Relaxed structures from a DFT study of a neutral In atom on Si's site in clean Si(001)-2×1

They can include metastable forms and reference structures, such as a clean host or a free molecule. Learned potentials proposed many of the starting structures, and made any amorphous part.

A slab (H32InSi223, net moment 1 μB), relaxed in r2SCAN+rVV10 with the first 64 atoms held:
256
Lattice="15.3748 0 0 0 15.3748 0 0 0 32.5" pbc="T T F"
H 1.133 1.922 6
H 2.711 1.922 6
H 4.977 1.922 6
H 6.554 1.922 6
H 8.82 1.922 6
H 10.398 1.922 6
H 12.664 1.922 6
H 14.242 1.922 6
H 1.133 5.766 6
H 2.711 5.766 6
H 4.977 5.766 6
H 6.554 5.766 6
H 8.82 5.766 6
H 10.398 5.766 6
H 12.664 5.766 6
H 14.242 5.766 6
H 1.133 9.609 6
H 2.711 9.609 6
H 4.977 9.609 6
H 6.554 9.609 6
H 8.82 9.609 6
H 10.398 9.609 6
H 12.664 9.609 6
H 14.242 9.609 6
H 1.133 13.453 6
H 2.711 13.453 6
H 4.977 13.453 6
H 6.554 13.453 6
H 8.82 13.453 6
H 10.398 13.453 6
H 12.664 13.453 6
H 14.242 13.453 6
Si 0 1.922 6.968
Si 3.844 1.922 6.968
Si 7.687 1.922 6.968
Si 11.531 1.922 6.968
Si 0 5.766 6.968
Si 3.844 5.766 6.968
Si 7.687 5.766 6.968
Si 11.531 5.766 6.968
Si 0 9.609 6.968
Si 3.844 9.609 6.968
Si 7.687 9.609 6.968
Si 11.531 9.609 6.968
Si 0 13.453 6.968
Si 3.844 13.453 6.968
Si 7.687 13.453 6.968
Si 11.531 13.453 6.968
Si 0 0 8.327
Si 3.844 0 8.327
Si 7.687 0 8.327
Si 11.531 0 8.327
Si 0 3.844 8.327
Si 3.844 3.844 8.327
Si 7.687 3.844 8.327
Si 11.531 3.844 8.327
Si 0 7.687 8.327
Si 3.844 7.687 8.327
Si 7.687 7.687 8.327
Si 11.531 7.687 8.327
Si 0 11.531 8.327
Si 3.844 11.531 8.327
Si 7.687 11.531 8.327
Si 11.531 11.531 8.327
Si 1.922 0 9.682
Si 5.766 0 9.688
Si 9.609 0 9.681
Si 13.453 0 9.688
Si 1.922 3.844 9.681
Si 5.766 3.844 9.688
Si 9.609 3.844 9.68
Si 13.452 3.845 9.687
Si 1.922 7.687 9.681
Si 5.766 7.687 9.688
Si 9.609 7.687 9.68
Si 13.453 7.687 9.688
Si 1.922 11.531 9.681
Si 5.766 11.531 9.688
Si 9.609 11.531 9.68
Si 13.452 11.53 9.687
Si 1.922 1.922 11.038
Si 5.767 1.923 11.049
Si 9.609 1.923 11.035
Si 13.452 1.923 11.049
Si 1.922 5.766 11.036
Si 5.766 5.766 11.049
Si 9.609 5.766 11.035
Si 13.452 5.766 11.049
Si 1.922 9.609 11.036
Si 5.766 9.609 11.049
Si 9.609 9.609 11.035
Si 13.452 9.609 11.049
Si 1.922 13.453 11.038
Si 5.767 13.452 11.049
Si 9.609 13.452 11.035
Si 13.452 13.451 11.049
Si 0.006 1.924 12.401
Si 3.838 1.923 12.402
Si 7.696 1.923 12.401
Si 11.522 1.924 12.401
Si 0.007 5.767 12.4
Si 3.837 5.766 12.401
Si 7.696 5.766 12.402
Si 11.522 5.766 12.401
Si 0.007 9.607 12.4
Si 3.837 9.609 12.401
Si 7.696 9.608 12.402
Si 11.522 9.609 12.401
Si 0.006 13.45 12.401
Si 3.838 13.452 12.402
Si 7.696 13.451 12.401
Si 11.522 13.452 12.401
Si 0.004 0 13.755
Si 3.834 0 13.759
Si 7.698 0 13.759
Si 11.513 0 13.757
Si 0.015 3.847 13.761
Si 3.837 3.845 13.761
Si 7.705 3.845 13.761
Si 11.521 3.846 13.762
Si 0.006 7.687 13.761
Si 3.83 7.688 13.761
Si 7.696 7.687 13.763
Si 11.512 7.688 13.761
Si 0.015 11.527 13.761
Si 3.837 11.53 13.761
Si 7.705 11.529 13.761
Si 11.521 11.53 13.762
Si 1.917 0 15.13
Si 5.768 0 15.097
Si 9.605 0 15.144
Si 13.444 0 15.091
Si 1.927 3.847 15.143
Si 5.773 3.847 15.095
Si 9.613 3.847 15.149
Si 13.455 3.849 15.095
Si 1.918 7.687 15.143
Si 5.762 7.687 15.097
Si 9.604 7.687 15.15
Si 13.444 7.687 15.094
Si 1.927 11.528 15.143
Si 5.773 11.528 15.095
Si 9.613 11.528 15.149
Si 13.455 11.526 15.095
Si 5.773 1.925 16.443
Si 13.45 1.924 16.438
Si 5.769 5.767 16.447
Si 13.445 5.77 16.447
Si 5.769 9.608 16.448
Si 13.445 9.605 16.447
Si 5.774 13.45 16.443
Si 13.45 13.451 16.437
Si 1.921 1.917 16.5
Si 9.61 1.922 16.514
Si 1.924 5.769 16.516
Si 9.606 5.767 16.523
Si 1.924 9.606 16.515
Si 9.606 9.607 16.523
Si 1.921 13.458 16.5
Si 9.61 13.453 16.514
Si 3.878 1.917 17.82
Si 7.657 1.928 17.845
Si 11.569 1.926 17.836
Si 15.339 1.917 17.823
Si 3.884 5.769 17.84
Si 15.335 5.768 17.833
Si 3.884 9.605 17.841
Si 15.335 9.608 17.833
Si 7.657 13.447 17.845
Si 11.569 13.447 17.836
Si 3.878 13.457 17.82
Si 15.339 13.459 17.823
Si 7.649 5.769 17.851
Si 11.562 5.772 17.851
Si 7.649 9.606 17.851
Si 11.562 9.602 17.851
Si 3.926 0 19.182
Si 7.658 0 19.197
Si 11.622 0 19.184
Si 15.345 0 19.189
Si 3.869 3.833 19.178
Si 7.616 3.85 19.212
Si 11.56 3.845 19.204
Si 15.298 3.837 19.176
Si 3.936 7.687 19.21
Si 7.652 7.687 19.22
Si 11.589 7.687 19.227
Si 15.338 7.688 19.194
Si 3.869 11.542 19.178
Si 7.616 11.525 19.212
Si 11.56 11.529 19.204
Si 15.298 11.539 19.176
Si 1.957 0.001 20.426
Si 9.652 -0.001 20.42
Si 1.889 3.841 20.422
Si 1.95 7.689 20.43
Si 1.889 11.537 20.422
Si 9.589 3.862 20.47
Si 9.619 7.686 20.492
Si 9.589 11.51 20.47
Si 13.436 3.829 20.648
Si 5.719 11.545 20.65
Si 13.436 11.546 20.648
Si 5.79 0 20.659
Si 13.487 0 20.662
Si 5.719 3.83 20.65
Si 5.801 7.688 20.703
Si 13.479 7.688 20.671
Si 1.923 1.923 21.759
Si 9.621 1.912 21.763
Si 1.915 5.763 21.756
Si 9.561 5.771 21.843
Si 1.915 9.615 21.755
Si 9.561 9.602 21.843
Si 1.923 13.455 21.76
Si 9.621 13.46 21.763
Si 13.474 5.743 22.045
Si 13.473 9.632 22.044
Si 5.759 1.915 22.063
Si 13.458 1.919 22.065
Si 5.748 5.725 22.067
Si 5.748 9.65 22.067
Si 5.76 13.46 22.063
Si 13.458 13.456 22.065
Si 3.731 1.815 23.31
Si 11.432 1.803 23.311
Si 0.113 2.025 23.305
Si 7.799 1.981 23.291
Si 7.729 5.512 23.338
Si 0.112 5.647 23.306
Si 11.473 5.816 23.314
Si 3.721 5.863 23.299
Si 3.721 9.513 23.299
Si 11.472 9.561 23.313
Si 0.112 9.723 23.304
Si 7.729 9.863 23.339
Si 0.112 13.346 23.307
Si 7.8 13.393 23.291
Si 3.731 13.561 23.31
Si 11.432 13.573 23.311
Si 8.706 0 24.017
Si 2.837 3.839 24.044
Si 10.514 3.809 24.045
Si 0.983 7.685 24.035
Si 2.837 11.537 24.045
Si 10.513 11.568 24.045
Si 0.996 15.373 24.043
In 8.393 7.687 24.438
Si 11.002 7.688 24.638
Si 3.206 7.688 24.745
Si 3.215 0 24.766
Si 10.922 0.001 24.788
Si 8.302 3.738 24.778
Si 0.617 3.836 24.772
Si 0.618 11.534 24.771
Si 8.301 11.637 24.779

A slab (H32InSi223, net moment 1 μB), relaxed in r2SCAN+rVV10 with the first 64 atoms held:
256
Lattice="15.3748 0 0 0 15.3748 0 0 0 32.5" pbc="T T F"
H 1.133 1.922 6
H 2.711 1.922 6
H 4.977 1.922 6
H 6.554 1.922 6
H 8.82 1.922 6
H 10.398 1.922 6
H 12.664 1.922 6
H 14.242 1.922 6
H 1.133 5.766 6
H 2.711 5.766 6
H 4.977 5.766 6
H 6.554 5.766 6
H 8.82 5.766 6
H 10.398 5.766 6
H 12.664 5.766 6
H 14.242 5.766 6
H 1.133 9.609 6
H 2.711 9.609 6
H 4.977 9.609 6
H 6.554 9.609 6
H 8.82 9.609 6
H 10.398 9.609 6
H 12.664 9.609 6
H 14.242 9.609 6
H 1.133 13.453 6
H 2.711 13.453 6
H 4.977 13.453 6
H 6.554 13.453 6
H 8.82 13.453 6
H 10.398 13.453 6
H 12.664 13.453 6
H 14.242 13.453 6
Si 0 1.922 6.968
Si 3.844 1.922 6.968
Si 7.687 1.922 6.968
Si 11.531 1.922 6.968
Si 0 5.766 6.968
Si 3.844 5.766 6.968
Si 7.687 5.766 6.968
Si 11.531 5.766 6.968
Si 0 9.609 6.968
Si 3.844 9.609 6.968
Si 7.687 9.609 6.968
Si 11.531 9.609 6.968
Si 0 13.453 6.968
Si 3.844 13.453 6.968
Si 7.687 13.453 6.968
Si 11.531 13.453 6.968
Si 0 0 8.327
Si 3.844 0 8.327
Si 7.687 0 8.327
Si 11.531 0 8.327
Si 0 3.844 8.327
Si 3.844 3.844 8.327
Si 7.687 3.844 8.327
Si 11.531 3.844 8.327
Si 0 7.687 8.327
Si 3.844 7.687 8.327
Si 7.687 7.687 8.327
Si 11.531 7.687 8.327
Si 0 11.531 8.327
Si 3.844 11.531 8.327
Si 7.687 11.531 8.327
Si 11.531 11.531 8.327
Si 1.922 0 9.681
Si 5.766 0 9.688
Si 9.609 0 9.68
Si 13.453 0 9.688
Si 1.922 3.844 9.682
Si 5.766 3.844 9.687
Si 9.61 3.844 9.68
Si 13.453 3.845 9.687
Si 1.922 7.687 9.681
Si 5.766 7.687 9.688
Si 9.609 7.687 9.68
Si 13.453 7.687 9.688
Si 1.922 11.531 9.682
Si 5.766 11.53 9.687
Si 9.61 11.531 9.68
Si 13.453 11.53 9.688
Si 1.922 1.922 11.038
Si 5.767 1.923 11.048
Si 9.609 1.922 11.035
Si 13.451 1.923 11.048
Si 1.922 5.766 11.037
Si 5.767 5.766 11.049
Si 9.609 5.766 11.036
Si 13.452 5.766 11.05
Si 1.922 9.609 11.037
Si 5.767 9.609 11.049
Si 9.609 9.609 11.036
Si 13.452 9.609 11.05
Si 1.922 13.453 11.038
Si 5.767 13.452 11.048
Si 9.609 13.452 11.035
Si 13.451 13.452 11.048
Si 0.005 1.923 12.4
Si 3.839 1.923 12.401
Si 7.696 1.923 12.401
Si 11.522 1.923 12.401
Si 0.007 5.766 12.402
Si 3.838 5.767 12.401
Si 7.696 5.765 12.402
Si 11.522 5.767 12.402
Si 0.007 9.609 12.402
Si 3.837 9.608 12.401
Si 7.696 9.609 12.402
Si 11.522 9.609 12.402
Si 0.005 13.451 12.4
Si 3.839 13.453 12.401
Si 7.696 13.451 12.401
Si 11.522 13.453 12.401
Si 0.007 0 13.756
Si 3.841 0 13.759
Si 7.705 0 13.757
Si 11.519 0 13.759
Si 0.007 3.844 13.761
Si 3.831 3.845 13.76
Si 7.697 3.844 13.761
Si 11.513 3.845 13.76
Si 0.014 7.687 13.762
Si 3.839 7.688 13.762
Si 7.706 7.687 13.761
Si 11.521 7.688 13.763
Si 0.007 11.53 13.762
Si 3.831 11.53 13.76
Si 7.697 11.53 13.761
Si 11.513 11.531 13.76
Si 1.923 0 15.129
Si 5.778 0 15.095
Si 9.611 0 15.145
Si 13.45 0 15.096
Si 1.919 3.844 15.141
Si 5.763 3.846 15.095
Si 9.605 3.845 15.149
Si 13.444 3.845 15.094
Si 1.928 7.687 15.143
Si 5.776 7.687 15.097
Si 9.613 7.687 15.15
Si 13.456 7.687 15.097
Si 1.919 11.53 15.141
Si 5.763 11.529 15.095
Si 9.605 11.53 15.149
Si 13.444 11.53 15.094
Si 5.771 1.924 16.443
Si 13.443 1.924 16.444
Si 5.774 5.766 16.448
Si 13.449 5.765 16.445
Si 5.774 9.608 16.447
Si 13.449 9.61 16.445
Si 5.771 13.451 16.443
Si 13.443 13.451 16.444
Si 1.919 1.915 16.5
Si 9.606 1.921 16.516
Si 1.926 5.766 16.512
Si 9.611 5.766 16.522
Si 1.926 9.609 16.512
Si 9.611 9.609 16.522
Si 1.918 13.459 16.5
Si 9.606 13.454 16.516
Si 3.876 1.91 17.82
Si 7.653 1.928 17.846
Si 11.559 1.926 17.845
Si 15.337 1.919 17.823
Si 3.886 5.765 17.836
Si 11.568 5.768 17.847
Si 15.339 5.765 17.831
Si 3.886 9.609 17.835
Si 11.569 9.606 17.847
Si 15.339 9.611 17.831
Si 7.653 13.448 17.846
Si 11.559 13.449 17.845
Si 3.876 13.463 17.82
Si 15.337 13.457 17.824
Si 7.656 5.767 17.851
Si 7.655 9.609 17.851
Si 3.873 0 19.194
Si 7.599 0 19.196
Si 11.557 0 19.2
Si 15.29 0 19.183
Si 3.917 3.827 19.172
Si 7.666 3.847 19.217
Si 11.599 3.848 19.21
Si 15.344 3.837 19.18
Si 3.886 7.687 19.198
Si 7.624 7.688 19.215
Si 11.566 7.687 19.212
Si 15.296 7.688 19.185
Si 3.917 11.547 19.172
Si 7.666 11.529 19.217
Si 11.599 11.527 19.21
Si 15.344 11.539 19.181
Si 1.885 0 20.427
Si 9.568 0.001 20.435
Si 1.952 3.838 20.42
Si 1.894 7.688 20.426
Si 1.952 11.536 20.42
Si 9.641 3.866 20.488
Si 9.592 7.688 20.475
Si 9.641 11.51 20.488
Si 5.776 3.816 20.644
Si 5.775 11.559 20.645
Si 5.73 0 20.672
Si 13.425 0 20.661
Si 13.491 3.834 20.651
Si 5.747 7.687 20.675
Si 13.439 7.687 20.667
Si 13.491 11.541 20.652
Si 1.92 1.922 21.759
Si 9.607 1.915 21.787
Si 1.92 5.761 21.751
Si 9.635 5.793 21.841
Si 1.92 9.614 21.752
Si 9.635 9.583 21.841
Si 1.92 13.453 21.759
Si 9.607 13.461 21.787
Si 5.723 5.729 22.031
Si 13.467 5.746 22.047
Si 5.722 9.646 22.031
Si 13.467 9.628 22.048
Si 5.766 1.914 22.083
Si 13.459 1.918 22.06
Si 5.766 13.46 22.083
Si 13.459 13.456 22.061
Si 0.109 1.814 23.306
Si 7.791 1.754 23.344
Si 3.726 2.026 23.312
Si 11.438 2.016 23.316
Si 3.719 5.646 23.302
Si 7.715 5.654 23.287
Si 11.479 5.708 23.334
Si 0.112 5.865 23.292
Si 0.112 9.509 23.293
Si 3.719 9.731 23.303
Si 7.715 9.72 23.287
Si 11.479 9.666 23.333
Si 3.726 13.351 23.311
Si 11.438 13.36 23.316
Si 0.11 13.559 23.306
Si 7.791 13.62 23.344
Si 2.832 0.001 24.045
Si 8.738 3.733 24.012
Si 0.993 3.841 24.042
Si 2.856 7.688 24.028
Si 0.994 11.532 24.043
Si 8.737 11.64 24.012
Si 10.555 0.001 24.069
In 8.695 7.687 24.497
Si 11.262 7.687 24.586
Si 10.945 3.847 24.743
Si 0.633 7.686 24.738
Si 10.944 11.528 24.741
Si 0.612 -0.001 24.766
Si 8.332 0 24.829
Si 3.213 3.84 24.772
Si 3.213 11.537 24.773

A slab (H32InSi223, net moment 1 μB), relaxed in r2SCAN+rVV10 with the first 64 atoms held:
256
Lattice="15.3748 0 0 0 15.3748 0 0 0 32.5" pbc="T T F"
H 1.133 1.922 6
H 2.711 1.922 6
H 4.977 1.922 6
H 6.554 1.922 6
H 8.82 1.922 6
H 10.398 1.922 6
H 12.664 1.922 6
H 14.242 1.922 6
H 1.133 5.766 6
H 2.711 5.766 6
H 4.977 5.766 6
H 6.554 5.766 6
H 8.82 5.766 6
H 10.398 5.766 6
H 12.664 5.766 6
H 14.242 5.766 6
H 1.133 9.609 6
H 2.711 9.609 6
H 4.977 9.609 6
H 6.554 9.609 6
H 8.82 9.609 6
H 10.398 9.609 6
H 12.664 9.609 6
H 14.242 9.609 6
H 1.133 13.453 6
H 2.711 13.453 6
H 4.977 13.453 6
H 6.554 13.453 6
H 8.82 13.453 6
H 10.398 13.453 6
H 12.664 13.453 6
H 14.242 13.453 6
Si 0 1.922 6.968
Si 3.844 1.922 6.968
Si 7.687 1.922 6.968
Si 11.531 1.922 6.968
Si 0 5.766 6.968
Si 3.844 5.766 6.968
Si 7.687 5.766 6.968
Si 11.531 5.766 6.968
Si 0 9.609 6.968
Si 3.844 9.609 6.968
Si 7.687 9.609 6.968
Si 11.531 9.609 6.968
Si 0 13.453 6.968
Si 3.844 13.453 6.968
Si 7.687 13.453 6.968
Si 11.531 13.453 6.968
Si 0 0 8.327
Si 3.844 0 8.327
Si 7.687 0 8.327
Si 11.531 0 8.327
Si 0 3.844 8.327
Si 3.844 3.844 8.327
Si 7.687 3.844 8.327
Si 11.531 3.844 8.327
Si 0 7.687 8.327
Si 3.844 7.687 8.327
Si 7.687 7.687 8.327
Si 11.531 7.687 8.327
Si 0 11.531 8.327
Si 3.844 11.531 8.327
Si 7.687 11.531 8.327
Si 11.531 11.531 8.327
Si 1.923 0 9.68
Si 5.766 0 9.687
Si 9.609 0 9.68
Si 13.452 0 9.688
Si 1.922 3.845 9.681
Si 5.766 3.844 9.687
Si 9.609 3.844 9.68
Si 13.452 3.844 9.687
Si 1.922 7.687 9.681
Si 5.766 7.686 9.688
Si 9.609 7.687 9.68
Si 13.453 7.686 9.688
Si 1.921 11.533 9.683
Si 5.766 11.531 9.688
Si 9.609 11.531 9.681
Si 13.452 11.531 9.688
Si 1.923 1.922 11.034
Si 5.767 1.922 11.047
Si 9.609 1.922 11.034
Si 13.451 1.922 11.048
Si 1.922 5.765 11.038
Si 5.767 5.764 11.05
Si 9.609 5.765 11.036
Si 1.923 9.609 11.036
Si 5.767 9.608 11.049
Si 9.609 9.609 11.035
Si 13.452 9.608 11.049
Si 1.923 13.457 11.041
Si 5.767 13.453 11.049
Si 9.608 13.454 11.035
Si 13.45 13.453 11.049
Si 13.452 5.764 11.05
Si 0.008 1.921 12.396
Si 3.839 1.923 12.398
Si 7.696 1.922 12.4
Si 11.521 1.924 12.4
Si 0.006 5.763 12.403
Si 3.838 5.763 12.402
Si 7.696 5.764 12.403
Si 11.521 5.764 12.402
Si 0.008 9.607 12.401
Si 3.838 9.608 12.4
Si 7.696 9.607 12.402
Si 11.522 9.61 12.402
Si 0.003 13.458 12.402
Si 3.841 13.454 12.404
Si 7.696 13.454 12.404
Si 11.52 13.456 12.402
Si 3.836 0.005 13.76
Si 7.697 0.003 13.762
Si 11.509 0.004 13.761
Si 15.373 0.007 13.762
Si 0.015 3.838 13.758
Si 3.839 3.84 13.761
Si 7.705 3.842 13.762
Si 11.519 3.843 13.763
Si 0.005 7.685 13.761
Si 3.832 7.686 13.759
Si 7.696 7.685 13.762
Si 11.511 7.687 13.76
Si 0.02 11.533 13.754
Si 3.842 11.528 13.761
Si 7.706 11.53 13.759
Si 11.52 11.533 13.759
Si 5.768 0.009 15.101
Si 13.435 0.022 15.1
Si 1.927 3.832 15.14
Si 5.774 3.841 15.097
Si 13.456 3.843 15.092
Si 1.919 7.678 15.139
Si 5.763 7.684 15.097
Si 9.604 7.686 15.149
Si 13.442 7.69 15.094
Si 1.93 11.524 15.14
Si 5.777 11.527 15.097
Si 9.613 11.531 15.147
Si 13.461 11.542 15.082
Si 1.917 15.366 15.129
Si 9.602 0.009 15.152
Si 9.611 3.844 15.152
Si 5.768 5.761 16.445
Si 13.45 5.762 16.437
Si 5.776 9.604 16.448
Si 13.453 9.623 16.428
Si 5.771 13.455 16.438
Si 13.46 13.467 16.428
Si 1.915 1.902 16.501
Si 5.777 1.929 16.462
Si 9.601 1.929 16.533
Si 13.419 1.941 16.467
Si 1.924 5.753 16.505
Si 9.605 5.765 16.522
Si 1.927 9.599 16.507
Si 9.609 9.608 16.519
Si 1.932 13.449 16.502
Si 9.609 13.457 16.513
Si 3.872 1.887 17.825
Si 15.328 1.906 17.821
Si 3.879 5.737 17.831
Si 11.569 5.765 17.838
Si 15.338 5.757 17.823
Si 3.885 9.586 17.832
Si 11.576 9.633 17.83
Si 15.336 9.606 17.819
Si 3.888 13.437 17.832
Si 7.65 13.459 17.836
Si 11.578 13.479 17.818
Si 15.349 13.457 17.818
Si 7.658 1.941 17.879
Si 11.534 1.967 17.893
Si 7.647 5.763 17.85
Si 7.657 9.598 17.854
Si 7.657 -0.002 19.211
Si 11.609 0.011 19.201
Si 3.852 3.8 19.176
Si 15.279 3.826 19.167
Si 3.934 7.657 19.184
Si 7.67 7.673 19.222
Si 11.644 7.699 19.164
Si 15.348 7.683 19.175
Si 3.884 11.51 19.184
Si 7.611 11.536 19.192
Si 15.312 11.534 19.165
Si 11.576 11.569 19.178
Si 3.936 15.349 19.201
Si 15.348 15.366 19.19
Si 7.602 3.871 19.253
Si 11.489 3.905 19.28
Si 9.64 0.059 20.449
Si 1.867 3.816 20.413
Si 1.952 7.678 20.415
Si 9.695 7.747 20.411
Si 1.9 11.518 20.419
Si 9.593 11.631 20.417
Si 1.959 15.364 20.432
Si 13.422 3.826 20.649
Si 9.511 4.03 20.608
Si 13.448 11.546 20.629
Si 5.688 3.789 20.661
Si 5.789 7.634 20.674
Si 13.496 7.673 20.653
Si 5.738 11.496 20.66
Si 5.804 15.34 20.691
Si 13.489 15.362 20.661
Si 1.854 5.747 21.722
Si 9.632 9.691 21.679
Si 1.923 1.909 21.771
Si 9.61 1.996 21.771
Si 1.94 9.597 21.755
Si 1.929 13.437 21.753
Si 9.61 13.521 21.816
Si 5.63 5.692 22.041
Si 13.503 5.733 22.047
Si 9.627 6.043 21.997
Si 5.774 9.563 22.047
Si 13.513 9.622 22.008
Si 5.78 1.882 22.1
Si 13.459 1.908 22.052
Si 5.773 13.398 22.082
Si 13.467 13.438 22.064
Si 3.628 5.835 23.249
Si 7.856 9.535 23.18
Si 11.482 9.591 23.197
Si 3.737 1.785 23.331
Si 7.853 1.804 23.309
Si 11.434 1.798 23.283
Si 0.104 2.012 23.31
Si 0.108 5.632 23.306
Si 3.751 9.465 23.309
Si 0.13 9.712 23.296
Si 0.123 13.329 23.3
Si 3.733 13.52 23.304
Si 11.451 13.557 23.335
Si 11.551 5.752 23.355
Si 7.769 13.148 23.379
In 7.375 5.235 23.886
Si 8.59 7.43 23.936
Si 2.808 3.802 24.044
Si 0.982 7.671 24.03
Si 2.851 11.49 24.039
Si 10.53 11.538 24.029
Si 8.728 15.136 23.989
Si 0.991 15.359 24.044
Si 10.539 3.766 24.108
Si 10.853 7.696 24.427
Si 3.199 7.641 24.742
Si 8.322 11.294 24.745
Si 0.592 3.82 24.779
Si 0.631 11.516 24.767
Si 3.21 15.335 24.763
Si 10.93 15.365 24.785
Si 8.48 3.293 25.086
